Relaxed surfaces of ZnAl2SnAs4 (I-42m)

Miller indices refer to the conventional cell with roughly a = 5.8 Å, c = 11.6 Å. A slab's termination, or an adsorbate's site, needn't be the most stable one. Unless it was free, the lattice is the bulk crystal's, which may come from another functional.

A (102) slab with H added as an adsorbate (8 Al, 16 As, 1 H, 4 Sn and 4 Zn atoms, net moment 1 μB), relaxed in r2SCAN with the first 16 atoms held:
33
Lattice="5.7722 0 0 0 16.3207 0 0 0 20.5771" pbc="T T F"
As 4.249 4.061 5.694
As 4.348 12.119 5.661
As 4.406 0.065 5.805
As 4.389 8.165 5.768
Zn 3.167 6.166 6.403
Sn 3.152 14.208 6.449
Al 3.162 2.078 6.511
Al 3.187 10.101 6.466
Al 5.671 0.013 7.933
Sn 5.598 4.126 7.917
Al 5.572 8.144 7.888
As 1.242 10.191 7.935
Zn 5.604 12.21 7.851
As 1.382 6.226 8.047
As 1.352 1.977 8.11
As 1.231 14.257 8.17
As 4.182 16.288 9.931
As 4.263 8.057 10.025
As 4.244 12.326 9.987
Zn 2.842 1.999 10.109
As 4.112 4.106 10.124
Al 2.676 6.151 10.181
Sn 2.726 10.174 10.155
Al 2.743 14.296 10.152
Al 0.234 4.332 11.603
Al 0.295 12.185 11.589
Zn 0.276 8.126 11.664
As 1.206 2.092 11.968
Sn 5.594 16.134 12.138
As 1.53 6.151 12.347
As 1.557 14.148 12.308
As 1.376 10.188 12.376
H 1.971 2.172 13.265

A (102) slab with H added as an adsorbate (8 Al, 16 As, 1 H, 4 Sn and 4 Zn atoms, net moment 1 μB), relaxed in r2SCAN with the first 16 atoms held:
33
Lattice="5.7722 0 0 0 16.3207 0 0 0 20.5771" pbc="T T F"
As 4.249 4.061 5.694
As 4.348 12.119 5.661
As 4.406 0.065 5.805
As 4.389 8.165 5.768
Zn 3.167 6.166 6.403
Sn 3.152 14.208 6.449
Al 3.162 2.078 6.511
Al 3.187 10.101 6.466
Al 5.671 0.013 7.933
Sn 5.598 4.126 7.917
Al 5.572 8.144 7.888
As 1.242 10.191 7.935
Zn 5.604 12.21 7.851
As 1.382 6.226 8.047
As 1.352 1.977 8.11
As 1.231 14.257 8.17
As 4.173 0.014 9.923
As 4.254 8.094 10.021
As 4.255 12.342 9.985
As 4.121 4.026 10.131
Al 2.794 6.111 10.078
Sn 2.716 10.222 10.145
Zn 2.673 1.965 10.235
Al 2.762 14.334 10.166
Al 0.265 3.888 11.607
Al 0.3 12.265 11.598
Zn 0.198 8.357 11.674
As 1.211 6.118 11.983
Sn 5.685 16.298 12.098
As 1.544 14.211 12.288
As 1.514 2.054 12.429
As 1.416 10.267 12.416
H 2.162 5.983 13.143

A (102) slab with H added as an adsorbate (8 Al, 16 As, 1 H, 4 Sn and 4 Zn atoms, net moment 1 μB), relaxed in r2SCAN with the first 16 atoms held:
33
Lattice="5.7722 0 0 0 16.3207 0 0 0 20.5771" pbc="T T F"
As 4.249 4.061 5.694
As 4.348 12.119 5.661
As 4.406 0.065 5.805
As 4.389 8.165 5.768
Zn 3.167 6.166 6.403
Sn 3.152 14.208 6.449
Al 3.162 2.078 6.511
Al 3.187 10.101 6.466
Al 5.671 0.013 7.933
Sn 5.598 4.126 7.917
Al 5.572 8.144 7.888
As 1.242 10.191 7.935
Zn 5.604 12.21 7.851
As 1.382 6.226 8.047
As 1.352 1.977 8.11
As 1.231 14.257 8.17
As 4.17 0.007 9.914
As 4.255 8.071 10.019
As 4.247 12.329 9.976
As 4.114 4.02 10.119
Al 2.774 6.092 10.111
Sn 2.715 10.207 10.146
Zn 2.678 1.969 10.245
Al 2.766 14.32 10.166
Al 0.269 3.894 11.59
Al 0.285 12.269 11.593
Zn 0.209 8.352 11.674
As 1.186 6.108 11.97
Sn 5.707 16.296 12.032
As 1.528 14.219 12.275
As 1.498 2.039 12.413
As 1.409 10.274 12.413
H 4.615 16.18 13.361

A (102) slab with H added as an adsorbate (8 Al, 16 As, 1 H, 4 Sn and 4 Zn atoms, net moment 1 μB), relaxed in r2SCAN with the first 16 atoms held:
33
Lattice="5.7722 0 0 0 16.3207 0 0 0 20.5771" pbc="T T F"
As 4.249 4.061 5.694
As 4.348 12.119 5.661
As 4.406 0.065 5.805
As 4.389 8.165 5.768
Zn 3.167 6.166 6.403
Sn 3.152 14.208 6.449
Al 3.162 2.078 6.511
Al 3.187 10.101 6.466
Al 5.671 0.013 7.933
Sn 5.598 4.126 7.917
Al 5.572 8.144 7.888
As 1.242 10.191 7.935
Zn 5.604 12.21 7.851
As 1.382 6.226 8.047
As 1.352 1.977 8.11
As 1.231 14.257 8.17
As 4.13 16.317 9.919
As 4.227 8.08 10.011
As 4.308 12.33 9.988
As 4.139 4.08 10.138
Sn 2.731 10.245 10.125
Zn 2.739 2.045 10.218
Al 2.689 6.116 10.183
Al 2.765 14.237 10.156
Sn 0.288 0.031 11.644
Al 0.316 4.115 11.602
Zn 0.227 7.885 11.656
As 1.004 10.183 12.07
Al 5.631 12.414 12.103
As 1.542 6.032 12.336
As 1.564 14.231 12.303
As 1.481 2.131 12.402
H 4.674 12.404 13.369

A (102) slab (8 Al, 16 As, 4 Sn and 4 Zn atoms), relaxed in r2SCAN with the first 16 atoms held:
32
Lattice="5.7722 0 0 0 16.3207 0 0 0 20.5771" pbc="T T F"
As 4.249 4.061 5.694
As 4.348 12.119 5.661
As 4.406 0.065 5.805
As 4.389 8.165 5.768
Zn 3.167 6.166 6.403
Sn 3.152 14.208 6.449
Al 3.162 2.078 6.511
Al 3.187 10.101 6.466
Al 5.671 0.013 7.933
Sn 5.598 4.126 7.917
Al 5.572 8.144 7.888
As 1.242 10.191 7.935
Zn 5.604 12.21 7.851
As 1.382 6.226 8.047
As 1.352 1.977 8.11
As 1.231 14.257 8.17
As 4.119 0.019 9.906
As 4.266 8.052 10.029
As 4.239 12.301 9.967
As 4.129 4.087 10.141
Al 2.786 14.264 10.143
Zn 2.718 2.068 10.225
Al 2.685 6.133 10.189
Sn 2.711 10.153 10.16
Sn 0.266 0.067 11.629
Al 0.3 4.174 11.612
Al 0.277 12.2 11.567
Zn 0.279 8.108 11.673
As 1.503 6.109 12.309
As 1.523 14.212 12.271
As 1.465 2.156 12.414
As 1.361 10.214 12.383
